Relaxed structures from a DFT study of In on Si's site at the intrinsic stacking fault on (111) in Si (Fd-3m)

They can include metastable forms, forms that only their symmetry keeps from distorting, and reference structures, such as a clean host or a free molecule. Many lattices were held, and may come from another functional. Learned potentials proposed many of the starting structures, and made any amorphous part.

A periodic cell with the fault and a point defect at one site (1 In and 191 Si atoms), relaxed in r2SCAN:
192
Lattice="11.54 -6.6626 0 0 13.3252 0 0 0 25.1684" pbc="T T T"
Si 5.763 -3.327 2.322
Si 9.617 -3.332 2.329
Si 0.001 0 2.333
Si 3.848 0 2.329
Si 7.694 0 2.335
Si 1.924 3.331 2.329
Si 5.779 3.335 2.322
Si 9.618 3.33 2.329
Si 0.001 6.653 2.321
Si 3.847 6.662 2.335
Si 7.694 6.663 2.329
Si 1.924 9.993 2.329
Si 7.684 -4.436 3.097
Si 1.926 -1.112 3.114
Si 5.769 -1.11 3.117
Si 9.618 -1.112 3.117
Si 0.001 2.222 3.115
Si 3.857 2.226 3.097
Si 7.696 2.222 3.117
Si 1.924 5.55 3.117
Si 5.772 5.552 3.117
Si 9.616 5.551 3.115
Si 0.001 8.872 3.097
Si 3.846 8.884 3.117
Si 7.679 -4.434 5.444
Si 3.861 2.229 5.443
Si 0 8.866 5.443
Si 1.923 -1.111 5.467
Si 5.768 -1.11 5.473
Si 9.617 -1.114 5.472
Si 0 2.22 5.467
Si 7.696 2.221 5.472
Si 1.924 5.549 5.472
Si 5.773 5.553 5.473
Si 9.617 5.552 5.467
Si 3.845 8.884 5.473
Si 9.594 -5.54 6.224
Si 1.946 1.123 6.223
Si 0 11.078 6.223
Si 3.844 -2.22 6.26
Si 7.691 -2.222 6.253
Si 5.771 1.113 6.253
Si 9.619 1.108 6.253
Si 0 4.439 6.26
Si 3.85 4.44 6.253
Si 7.696 4.442 6.26
Si 1.921 7.77 6.253
Si 5.77 7.775 6.253
Si 9.606 -5.546 8.561
Si 3.843 -2.22 8.615
Si 7.695 -2.225 8.608
Si 1.934 1.116 8.56
Si 5.766 1.11 8.608
Si 9.618 1.113 8.608
Si 0 4.437 8.615
Si 3.845 4.438 8.608
Si 7.697 4.443 8.615
Si 1.921 7.776 8.608
Si 5.773 7.772 8.608
Si 0 11.091 8.561
Si 0 -0.001 9.229
Si 5.768 -3.331 9.403
Si 9.615 -3.34 9.404
Si 3.84 0.005 9.403
Si 7.693 -0.001 9.395
Si 1.925 3.322 9.403
Si 5.772 3.332 9.403
Si 9.625 3.333 9.403
Si 0 6.66 9.402
Si 3.846 6.662 9.395
Si 7.7 6.668 9.403
Si 1.915 9.996 9.403
In -0.001 -0.001 11.747
Si 5.763 -3.328 11.774
Si 9.588 -3.308 11.777
Si 3.881 0.012 11.776
Si 7.693 0 11.763
Si 5.777 3.335 11.774
Si 9.61 3.295 11.776
Si 1.951 3.355 11.776
Si 0 6.653 11.774
Si 3.846 6.662 11.763
Si 7.658 6.675 11.777
Si 1.93 9.957 11.776
Si 9.481 -5.475 12.633
Si 3.837 -2.216 12.571
Si 7.675 -2.2 12.568
Si 5.797 1.115 12.568
Si 9.607 1.084 12.568
Si 2.059 1.188 12.633
Si 0 4.43 12.571
Si 7.702 4.447 12.571
Si 3.864 4.463 12.568
Si 1.932 7.746 12.568
Si 5.742 7.777 12.568
Si 0 10.947 12.633
Si 3.843 -2.219 14.943
Si 7.69 -2.219 14.938
Si 5.774 1.111 14.938
Si 9.616 1.106 14.938
Si 0 4.437 14.942
Si 3.85 4.444 14.938
Si 7.697 4.444 14.943
Si 1.925 7.769 14.938
Si 5.766 7.774 14.938
Si 9.589 -5.536 14.968
Si 1.95 1.126 14.968
Si 0 11.072 14.968
Si 5.768 -3.33 15.732
Si -0.001 0 15.707
Si 3.857 -0.002 15.75
Si 7.694 0 15.735
Si 1.927 3.341 15.75
Si 5.772 3.332 15.731
Si 9.609 3.322 15.75
Si 0 6.659 15.731
Si 3.847 6.662 15.735
Si 9.613 -3.321 15.75
Si 7.682 6.66 15.75
Si 1.93 9.985 15.75
Si 5.772 -3.332 18.086
Si 9.617 -3.323 18.097
Si 0.001 0 18.064
Si 3.855 -0.004 18.097
Si 7.694 0 18.088
Si 1.924 3.34 18.096
Si 5.77 3.331 18.086
Si 9.61 3.327 18.097
Si 0.001 6.664 18.086
Si 3.848 6.662 18.088
Si 7.687 6.658 18.097
Si 1.931 9.99 18.097
Si 7.694 -4.442 18.873
Si 1.921 -1.109 18.866
Si 5.775 -1.114 18.878
Si 9.618 -1.105 18.878
Si 0.001 2.218 18.866
Si 3.847 2.221 18.872
Si 7.689 2.218 18.878
Si 5.766 5.549 18.878
Si 1.924 5.558 18.878
Si 9.62 5.554 18.866
Si 0.001 8.883 18.872
Si 3.852 8.88 18.878
Si 7.695 -4.442 21.227
Si 1.923 -1.109 21.22
Si 5.774 -1.112 21.229
Si 9.618 -1.107 21.229
Si 0.001 2.219 21.22
Si 3.848 2.221 21.226
Si 7.692 2.219 21.229
Si 1.924 5.555 21.229
Si 5.768 5.55 21.229
Si 9.62 5.553 21.22
Si 0.001 8.884 21.226
Si 3.851 8.882 21.229
Si 9.619 -5.553 22.008
Si 3.846 -2.22 22.004
Si 7.696 -2.221 22.012
Si 1.924 1.11 22.008
Si 5.77 1.109 22.012
Si 9.617 1.112 22.012
Si 0.001 4.44 22.004
Si 3.846 4.441 22.012
Si 7.697 4.443 22.004
Si 1.925 7.775 22.012
Si 5.773 7.772 22.012
Si 0.002 11.105 22.008
Si 9.618 -5.553 24.362
Si 3.845 -2.219 24.356
Si 7.695 -2.221 24.365
Si 1.924 1.11 24.362
Si 5.771 1.11 24.364
Si 9.617 1.111 24.364
Si 0.001 4.438 24.356
Si 3.848 4.442 24.364
Si 7.697 4.443 24.356
Si 1.925 7.773 24.364
Si 5.771 7.773 24.365
Si 0.001 11.105 24.362
Si 5.767 -3.329 25.14
Si 9.619 -3.331 25.144
Si 0.001 0 25.148
Si 3.848 -0.001 25.144
Si 7.694 0 25.149
Si 1.924 3.331 25.144
Si 5.776 3.334 25.139
Si 9.618 3.332 25.144
Si 0.001 6.657 25.139
Si 3.848 6.662 25.149
Si 7.695 6.662 25.145
Si 1.925 9.994 25.144

A periodic cell with the fault and a point defect at one site (1 In and 191 Si atoms), relaxed in r2SCAN:
192
Lattice="11.54 -6.6626 0 0 13.3252 0 0 0 25.1684" pbc="T T T"
Si 5.758 -3.324 2.315
Si 9.617 -3.333 2.328
Si 0 0 2.335
Si 3.846 0.001 2.328
Si 7.694 0 2.331
Si 1.924 3.33 2.328
Si 5.782 3.338 2.315
Si 9.618 3.332 2.328
Si 0 6.649 2.315
Si 3.847 6.663 2.331
Si 7.695 6.664 2.328
Si 1.922 9.994 2.328
Si 7.678 -4.433 3.089
Si 1.924 -1.111 3.12
Si 5.768 -1.109 3.114
Si 9.617 -1.113 3.114
Si 0 2.222 3.12
Si 3.862 2.23 3.089
Si 7.696 2.222 3.114
Si 1.924 5.549 3.114
Si 5.772 5.554 3.114
Si 9.616 5.552 3.12
Si 0 8.866 3.089
Si 3.844 8.884 3.114
Si 7.676 -4.432 5.433
Si 3.864 2.231 5.432
Si 0 8.863 5.432
Si 1.923 -1.11 5.476
Si 5.769 -1.109 5.469
Si 9.616 -1.113 5.469
Si 0 2.22 5.476
Si 7.696 2.221 5.469
Si 1.924 5.55 5.469
Si 5.771 5.554 5.469
Si 9.617 5.552 5.475
Si 3.845 8.883 5.469
Si 9.586 -5.535 6.226
Si 1.954 1.128 6.226
Si 0 11.068 6.226
Si 3.847 -2.221 6.259
Si 7.69 -2.221 6.253
Si 5.771 1.113 6.253
Si 9.619 1.108 6.253
Si 0 4.442 6.259
Si 3.85 4.441 6.253
Si 7.693 4.442 6.259
Si 1.922 7.771 6.253
Si 5.769 7.776 6.253
Si 9.483 -5.475 8.547
Si 2.058 1.187 8.547
Si 0 10.949 8.547
Si 3.838 -2.216 8.613
Si 7.675 -2.203 8.609
Si 5.795 1.117 8.609
Si 9.61 1.085 8.609
Si 0 4.431 8.613
Si 7.702 4.447 8.613
Si 3.865 4.46 8.609
Si 1.93 7.748 8.609
Si 5.745 7.78 8.609
Si 5.763 -3.327 9.403
Si 9.588 -3.307 9.4
In 0.001 0 9.409
Si 3.882 0.012 9.4
Si 7.693 0 9.403
Si 5.777 3.335 9.403
Si 9.61 3.294 9.4
Si 1.952 3.355 9.4
Si 0 6.654 9.403
Si 3.847 6.663 9.403
Si 7.658 6.675 9.4
Si 1.93 9.957 9.401
Si 5.769 -3.331 11.774
Si 9.616 -3.341 11.773
Si 3.84 0.005 11.773
Si 7.693 0 11.772
Si 1.925 3.322 11.773
Si 5.772 3.332 11.774
Si 9.625 3.335 11.773
Si 0 6.661 11.773
Si 3.847 6.662 11.772
Si 7.701 6.668 11.773
Si 1.915 9.997 11.773
Si 0 0 11.926
Si 9.609 -5.548 12.617
Si 3.844 -2.219 12.567
Si 7.696 -2.222 12.569
Si 1.932 1.115 12.617
Si 5.768 1.109 12.569
Si 9.617 1.113 12.569
Si 0 4.438 12.567
Si 3.844 4.44 12.569
Si 7.696 4.443 12.567
Si 1.923 7.776 12.569
Si 5.772 7.771 12.569
Si 0 11.094 12.617
Si 3.844 -2.219 14.94
Si 7.692 -2.221 14.941
Si 5.772 1.111 14.941
Si 9.617 1.108 14.941
Si 0 4.438 14.94
Si 3.849 4.442 14.941
Si 7.697 4.443 14.94
Si 1.924 7.771 14.941
Si 5.769 7.774 14.941
Si 9.599 -5.542 14.973
Si 1.941 1.12 14.973
Si 0 11.084 14.973
Si 5.768 -3.33 15.731
Si 9.614 -3.323 15.746
Si 0 0 15.729
Si 3.856 -0.002 15.746
Si 7.694 0 15.731
Si 1.927 3.34 15.745
Si 5.773 3.332 15.731
Si 9.611 3.324 15.746
Si 0 6.66 15.73
Si 3.847 6.662 15.731
Si 7.685 6.66 15.746
Si 1.93 9.987 15.746
Si 5.771 -3.332 18.085
Si 9.618 -3.325 18.094
Si 0 0 18.08
Si 3.853 -0.004 18.094
Si 7.694 0 18.084
Si 1.924 3.338 18.094
Si 5.77 3.331 18.085
Si 9.612 3.328 18.094
Si 0.001 6.663 18.085
Si 3.847 6.663 18.084
Si 7.689 6.659 18.094
Si 1.929 9.991 18.094
Si 7.694 -4.442 18.87
Si 1.923 -1.11 18.868
Si 5.775 -1.113 18.874
Si 9.617 -1.106 18.874
Si 0.001 2.22 18.868
Si 3.847 2.221 18.87
Si 7.69 2.218 18.873
Si 5.766 5.55 18.874
Si 1.924 5.557 18.873
Si 9.618 5.553 18.869
Si 0 8.883 18.87
Si 3.851 8.881 18.874
Si 7.694 -4.442 21.225
Si 1.923 -1.11 21.221
Si 5.773 -1.112 21.226
Si 9.617 -1.108 21.225
Si 0.001 2.219 21.221
Si 3.847 2.221 21.224
Si 7.692 2.219 21.225
Si 1.924 5.555 21.225
Si 5.768 5.551 21.226
Si 9.619 5.553 21.221
Si 0.001 8.884 21.224
Si 3.85 8.882 21.226
Si 9.618 -5.553 22.007
Si 3.846 -2.22 22.001
Si 7.696 -2.221 22.009
Si 1.923 1.11 22.007
Si 5.769 1.109 22.009
Si 9.617 1.112 22.009
Si 0.001 4.44 22.001
Si 3.846 4.441 22.009
Si 7.695 4.443 22.001
Si 1.925 7.775 22.009
Si 5.772 7.772 22.009
Si 0.001 11.105 22.007
Si 9.618 -5.553 24.361
Si 3.843 -2.219 24.352
Si 7.694 -2.221 24.362
Si 1.923 1.11 24.361
Si 5.77 1.11 24.362
Si 9.617 1.111 24.362
Si 0.001 4.437 24.352
Si 3.847 4.442 24.362
Si 7.698 4.444 24.352
Si 1.924 7.773 24.362
Si 5.771 7.773 24.362
Si 0.001 11.105 24.361
Si 5.764 -3.328 25.134
Si 9.619 -3.331 25.143
Si 0.001 0 25.148
Si 3.847 -0.001 25.143
Si 7.694 0 25.145
Si 1.923 3.331 25.143
Si 5.777 3.335 25.134
Si 9.617 3.332 25.143
Si 0.001 6.655 25.134
Si 3.847 6.663 25.145
Si 7.695 6.662 25.143
Si 1.925 9.995 25.143

A periodic cell with the fault and a point defect at one site (1 In and 191 Si atoms), relaxed in r2SCAN:
192
Lattice="11.54 -6.6626 0 0 13.3252 0 0 0 25.1684" pbc="T T T"
Si 5.769 -3.331 2.332
Si 9.602 -3.323 2.303
Si 0 0 2.327
Si 3.847 0 2.327
Si 7.693 0.001 2.332
Si 1.923 3.332 2.327
Si 5.785 3.34 2.303
Si 9.618 3.332 2.332
Si 0 6.661 2.332
Si 3.847 6.661 2.332
Si 7.694 6.664 2.332
Si 1.924 9.977 2.303
Si 7.694 -4.439 3.113
Si 11.517 -4.428 3.083
Si 5.77 -1.11 3.117
Si 9.615 -1.111 3.113
Si 3.87 2.235 3.083
Si 7.693 2.223 3.113
Si 1.924 5.552 3.117
Si 5.772 5.551 3.113
Si 9.617 5.553 3.117
Si 0.002 8.883 3.113
Si 3.845 8.883 3.113
Si 1.923 12.188 3.083
Si 11.528 -4.435 5.422
Si 3.859 2.228 5.422
Si 1.923 12.201 5.422
Si 7.699 -4.444 5.47
Si 5.772 -1.112 5.473
Si 9.622 -1.114 5.47
Si 7.688 2.219 5.47
Si 5.765 5.549 5.47
Si 1.924 5.555 5.473
Si 9.615 5.551 5.473
Si 0.001 8.889 5.47
Si 3.846 8.889 5.47
Si 1.923 1.11 6.082
Si 9.617 1.111 6.25
Si 5.77 7.773 6.25
Si 9.624 -5.553 6.258
Si 3.844 -2.214 6.258
Si 7.697 -2.223 6.258
Si 5.763 1.109 6.258
Si 0.005 4.436 6.258
Si 3.842 4.436 6.258
Si 7.69 4.44 6.258
Si 1.923 7.777 6.258
Si 0.003 11.111 6.258
Si 7.7 -2.225 8.613
Si 11.531 -2.188 8.616
In 1.923 1.11 8.589
Si 5.803 1.101 8.616
Si 9.617 1.11 8.603
Si 7.687 4.438 8.613
Si 11.516 4.417 8.616
Si 3.856 4.475 8.616
Si 1.923 7.781 8.613
Si 5.77 7.773 8.603
Si 9.584 7.764 8.616
Si 3.871 11.08 8.616
Si 9.624 -3.336 9.409
Si 7.719 -0.004 9.402
Si 11.531 0.024 9.402
Si 5.763 3.327 9.409
Si 9.6 3.311 9.402
Si 3.856 6.687 9.402
Si 7.668 6.658 9.402
Si 1.923 10.002 9.409
Si 5.787 9.973 9.402
Si 3.981 -0.077 9.469
Si 1.924 3.486 9.469
Si 11.406 6.585 9.469
Si 5.773 -3.334 11.772
Si 9.621 -3.333 11.779
Si 3.874 -0.016 11.803
Si 7.697 -0.001 11.772
Si 5.766 3.329 11.779
Si 9.614 3.329 11.772
Si 1.923 3.363 11.803
Si 11.512 6.647 11.803
Si -0.001 6.666 11.772
Si 3.847 6.666 11.772
Si 7.69 6.661 11.772
Si 1.923 9.998 11.779
Si 1.923 1.11 12.548
Si 7.695 -2.222 12.571
Si 11.533 -2.212 12.591
Si 5.782 1.112 12.591
Si 9.617 1.11 12.573
Si 7.691 4.44 12.571
Si 11.536 4.431 12.591
Si 3.854 4.451 12.591
Si 1.923 7.776 12.571
Si 5.77 7.773 12.573
Si 9.605 7.775 12.591
Si 3.851 11.093 12.591
Si 7.693 -2.22 14.942
Si 1.924 1.11 14.921
Si 9.617 1.111 14.942
Si 7.694 4.442 14.942
Si 1.924 7.772 14.942
Si 5.77 7.773 14.942
Si 9.61 -5.548 14.955
Si 11.533 -2.217 14.955
Si 5.777 1.114 14.955
Si 3.854 4.446 14.955
Si 0 11.097 14.955
Si 3.847 11.096 14.955
Si 5.773 -3.334 15.737
Si 9.613 -3.329 15.743
Si 0.002 0.001 15.727
Si 3.845 0.001 15.727
Si 7.697 -0.002 15.737
Si 1.923 3.329 15.727
Si 5.774 3.333 15.743
Si 9.614 3.329 15.737
Si 0 6.667 15.737
Si 3.847 6.667 15.737
Si 7.69 6.661 15.737
Si 1.923 9.99 15.743
Si 5.772 -3.332 18.088
Si 9.615 -3.33 18.093
Si 0.002 0.001 18.079
Si 3.845 0.001 18.079
Si 7.696 -0.001 18.088
Si 1.924 3.33 18.079
Si 5.772 3.333 18.093
Si 9.615 3.33 18.088
Si 0 6.665 18.088
Si 3.847 6.665 18.088
Si 7.692 6.662 18.088
Si 1.924 9.992 18.093
Si 7.693 -4.443 18.873
Si 1.924 -1.109 18.868
Si 5.768 -1.109 18.863
Si 9.618 -1.109 18.873
Si 0.002 2.221 18.868
Si 3.846 2.22 18.868
Si 7.694 2.22 18.873
Si 11.539 2.222 18.873
Si 1.924 5.55 18.863
Si 5.769 5.553 18.873
Si 9.619 5.554 18.863
Si 3.848 8.884 18.873
Si 7.693 -4.442 21.225
Si 1.924 -1.109 21.222
Si 5.767 -1.108 21.216
Si 9.617 -1.109 21.225
Si 0.001 2.221 21.222
Si 3.846 2.221 21.222
Si 7.695 2.221 21.225
Si 1.924 5.549 21.215
Si 5.771 5.554 21.225
Si 9.62 5.554 21.215
Si -0.001 8.883 21.225
Si 3.848 8.883 21.225
Si 9.617 -5.552 22.004
Si 3.847 -2.22 22.004
Si 7.689 -2.218 21.999
Si 1.924 1.111 22.008
Si 5.77 1.11 22.004
Si 9.617 1.111 22.011
Si 0.001 4.442 22.004
Si 3.846 4.442 22.004
Si 7.699 4.445 21.999
Si 1.924 7.768 21.999
Si 5.77 7.773 22.011
Si 0 11.105 22.004
Si 7.702 4.447 24.35
Si 9.616 -5.552 24.357
Si 3.847 -2.221 24.357
Si 7.686 -2.216 24.35
Si 1.924 1.111 24.362
Si 5.771 1.111 24.357
Si 9.617 1.111 24.364
Si 0 4.442 24.357
Si 3.847 4.443 24.357
Si 1.924 7.764 24.35
Si 5.77 7.774 24.364
Si 0 11.104 24.357
Si 5.769 -3.33 25.145
Si 9.607 -3.325 25.124
Si 3.849 -0.001 25.143
Si 7.692 0.001 25.145
Si 1.924 3.334 25.143
Si 5.78 3.337 25.124
Si 9.618 3.333 25.145
Si 0 6.662 25.145
Si 3.847 6.662 25.145
Si 7.695 6.664 25.145
Si 11.539 6.662 25.143
Si 1.924 9.983 25.125

A periodic cell with the fault and a point defect at one site (1 In and 191 Si atoms), relaxed in r2SCAN:
192
Lattice="11.54 -6.6626 0 0 13.3252 0 0 0 25.1684" pbc="T T T"
Si 5.768 -3.331 2.33
Si 9.599 -3.321 2.292
Si 0.001 0.001 2.335
Si 3.846 0.001 2.335
Si 7.692 0.003 2.33
Si 1.923 3.331 2.335
Si 5.788 3.342 2.291
Si 9.619 3.332 2.33
Si -0.001 6.661 2.33
Si 3.848 6.661 2.33
Si 7.695 6.665 2.33
Si 1.924 9.974 2.292
Si 7.693 -4.439 3.114
Si 11.508 -4.423 3.085
Si 5.77 -1.11 3.118
Si 9.614 -1.111 3.114
Si 3.879 2.24 3.085
Si 7.694 2.224 3.114
Si 1.923 5.552 3.118
Si 5.773 5.552 3.114
Si 9.617 5.553 3.118
Si 0.002 8.882 3.114
Si 3.845 8.882 3.114
Si 1.923 12.179 3.085
Si 11.406 -4.364 5.407
Si 3.981 2.299 5.407
Si 1.923 12.061 5.407
Si 5.762 -1.106 5.473
Si 9.599 -1.092 5.472
Si 7.718 2.228 5.472
Si 11.533 2.197 5.472
Si 1.923 5.544 5.473
Si 5.788 5.571 5.472
Si 9.624 5.557 5.473
Si 3.854 8.859 5.472
Si 7.669 8.89 5.472
Si 7.687 -2.217 6.259
Si 11.513 -2.196 6.254
In 1.924 1.111 6.253
Si 5.805 1.122 6.254
Si 9.617 1.111 6.258
Si 7.7 4.446 6.258
Si 11.532 4.407 6.254
Si 3.873 4.466 6.254
Si 1.923 7.766 6.259
Si 5.77 7.773 6.259
Si 9.582 7.784 6.254
Si 3.854 11.069 6.254
Si 9.625 -5.549 8.612
Si 3.841 -2.214 8.612
Si 7.69 -2.218 8.613
Si 5.762 1.113 8.612
Si 9.617 1.111 8.612
Si 0.002 4.434 8.612
Si 3.845 4.434 8.612
Si 7.697 4.444 8.613
Si 1.923 7.77 8.613
Si 5.77 7.773 8.612
Si 0.006 11.111 8.612
Si 1.923 1.111 8.759
Si 5.764 -3.329 9.403
Si 9.615 -3.33 9.407
Si 3.855 -0.004 9.449
Si 7.689 0.005 9.403
Si 11.538 -0.006 9.403
Si 1.923 3.341 9.448
Si 5.772 3.333 9.406
Si 9.623 3.334 9.403
Si 3.848 6.657 9.403
Si 7.698 6.667 9.403
Si 11.532 6.659 9.448
Si 1.923 9.992 9.406
Si 5.77 -3.331 11.775
Si 9.618 -3.332 11.778
Si 3.864 -0.01 11.805
Si 7.694 0 11.775
Si 5.768 3.331 11.778
Si 9.616 3.332 11.775
Si 1.923 3.352 11.805
Si 0 6.664 11.774
Si 3.847 6.664 11.775
Si 7.693 6.663 11.775
Si 11.522 6.653 11.805
Si 1.923 9.997 11.778
Si 7.694 -2.221 12.57
Si 11.534 -2.214 12.585
Si 1.923 1.111 12.567
Si 5.779 1.113 12.585
Si 9.617 1.111 12.568
Si 3.853 4.449 12.585
Si 7.692 4.442 12.57
Si 11.537 4.434 12.586
Si 1.923 7.775 12.57
Si 5.77 7.774 12.568
Si 9.608 7.776 12.585
Si 3.849 11.096 12.585
Si 7.693 -2.22 14.941
Si 1.923 1.111 14.936
Si 9.617 1.111 14.938
Si 7.694 4.442 14.941
Si 1.923 7.773 14.941
Si 5.77 7.774 14.938
Si 9.612 -5.549 14.951
Si 11.535 -2.218 14.951
Si 5.775 1.113 14.951
Si 3.852 4.445 14.951
Si 0 11.1 14.951
Si 3.847 11.1 14.951
Si 5.772 -3.333 15.733
Si 9.614 -3.329 15.739
Si 0.001 0.001 15.729
Si 3.846 0.001 15.729
Si 7.696 0 15.733
Si 1.923 3.331 15.729
Si 5.773 3.333 15.739
Si 9.615 3.33 15.733
Si -0.001 6.666 15.733
Si 3.847 6.666 15.733
Si 7.69 6.662 15.733
Si 1.923 9.991 15.739
Si 5.772 -3.332 18.084
Si 9.616 -3.33 18.089
Si 0.002 0.001 18.08
Si 3.846 0.001 18.08
Si 7.695 0 18.084
Si 1.924 3.33 18.08
Si 5.771 3.332 18.089
Si 9.615 3.331 18.084
Si 0 6.665 18.084
Si 3.847 6.665 18.084
Si 7.692 6.662 18.084
Si 1.924 9.993 18.089
Si 7.693 -4.443 18.87
Si 1.924 -1.109 18.868
Si 5.769 -1.109 18.861
Si 9.618 -1.109 18.87
Si 0.001 2.221 18.868
Si 3.846 2.221 18.868
Si 7.694 2.22 18.87
Si 11.539 2.222 18.87
Si 1.924 5.551 18.861
Si 5.769 5.554 18.87
Si 9.619 5.554 18.861
Si 3.848 8.884 18.87
Si 7.693 -4.442 21.222
Si 1.924 -1.109 21.221
Si 5.766 -1.108 21.211
Si 9.617 -1.109 21.222
Si 0.001 2.221 21.221
Si 3.846 2.221 21.221
Si 7.694 2.221 21.222
Si 1.924 5.548 21.211
Si 5.771 5.553 21.222
Si 9.621 5.555 21.211
Si 0 8.883 21.222
Si 3.848 8.883 21.222
Si 9.617 -5.553 22.003
Si 3.848 -2.22 22.003
Si 7.687 -2.217 21.994
Si 1.924 1.111 22.009
Si 5.77 1.11 22.003
Si 9.617 1.111 22.008
Si 0.001 4.442 22.003
Si 3.846 4.442 22.003
Si 7.701 4.446 21.994
Si 1.924 7.765 21.994
Si 5.77 7.773 22.008
Si 0 11.105 22.003
Si 7.681 -2.213 24.343
Si 7.706 4.449 24.343
Si 1.923 7.759 24.343
Si 9.618 -5.551 24.356
Si 3.845 -2.22 24.356
Si 1.924 1.111 24.364
Si 5.769 1.112 24.356
Si 9.617 1.111 24.361
Si 0 4.441 24.356
Si 3.847 4.441 24.356
Si 5.77 7.773 24.361
Si 0.002 11.105 24.356
Si 5.768 -3.33 25.143
Si 9.601 -3.322 25.117
Si -0.001 0 25.149
Si 3.848 0 25.149
Si 7.691 0.002 25.143
Si 1.924 3.333 25.149
Si 5.786 3.341 25.117
Si 9.62 3.333 25.143
Si 0 6.66 25.143
Si 3.847 6.66 25.143
Si 7.696 6.665 25.143
Si 1.924 9.976 25.117
